Relaxed point defects in SrFeSi4O10 (P4/ncc)

Each is one defect in a periodic cell, named by the atoms that it adds and removes. Nearby atoms may have rearranged, and its site needn't be the most stable one. Unless it was free, the lattice is the bulk crystal's, which may come from another functional.

One interstitial O atom (Fe4O41Si16Sr4, net moment 16 μB), relaxed in r2SCAN+U with the lattice free:
65
Lattice="0.0382 -7.4059 0.0347 7.3817 7.3678 -0.0605 -0.1307 14.7392 15.5041" pbc="T T T"
Sr 1.91 -1.814 0.026
Sr 5.638 1.843 -0.015
O 3.635 2.685 1.358
O 1.138 -3.755 1.502
O 2.671 0.153 1.526
O 0.15 1.136 1.604
O 5.877 3.743 1.779
O 3.741 5.299 1.841
O 0.027 -1.522 1.963
O 5.295 0.026 2.012
Fe 1.948 1.938 2.047
Si 4.309 3.823 2.246
Si 7.336 4.253 2.285
Si 6.851 7.315 2.341
Si 3.811 -0.552 2.377
O 4.227 3.703 3.846
O 0.009 -3.381 3.933
O 2.254 2.173 3.869
O 3.536 6.905 3.934
O 7.022 7.366 3.93
Si 3.282 3.006 5.026
Si 0.339 3.513 5.38
Si 3.139 7.42 5.407
Si 0.03 0.354 5.497
O 1.922 3.749 5.737
O 3.684 8.929 5.712
O 7.255 9.341 5.661
O 1.571 -0.121 5.79
O 4.364 3.81 6.277
Fe 5.342 5.346 6.322
O 6.372 7.012 6.44
O 6.939 11.827 6.386
O 3.797 6.39 6.473
Sr 5.372 9.282 7.601
Sr 1.764 5.401 7.742
O 0.002 2.631 9.034
O 0.97 7.374 9.116
O 3.578 8.352 9.054
Fe 1.762 9.171 9.066
O 2.572 10.969 9.15
O 3.678 5.788 9.742
O 5.159 11.014 9.688
O 7.295 12.546 9.708
O 5.779 14.738 9.702
Si 4.216 7.295 10.05
Si 6.766 11.037 10.003
Si 7.255 14.148 10.034
Si 3.69 11.604 10.077
O 7.021 10.689 11.554
O 3.932 15.019 11.577
O 0.155 6.994 11.67
O 3.477 11.412 11.659
Si -0.008 10.521 13.128
Si 3.556 15.281 13.119
Si 0.485 7.397 13.193
Si 3.108 11.006 13.174
O 3.602 9.481 13.446
O 1.49 11.107 13.383
O 2.059 14.705 13.404
O -0.009 8.922 13.466
O 6.344 18.512 14.101
Fe 5.482 12.886 14.208
O 7.245 13.799 14.23
O 4.586 14.672 14.164
O 3.713 11.994 14.258
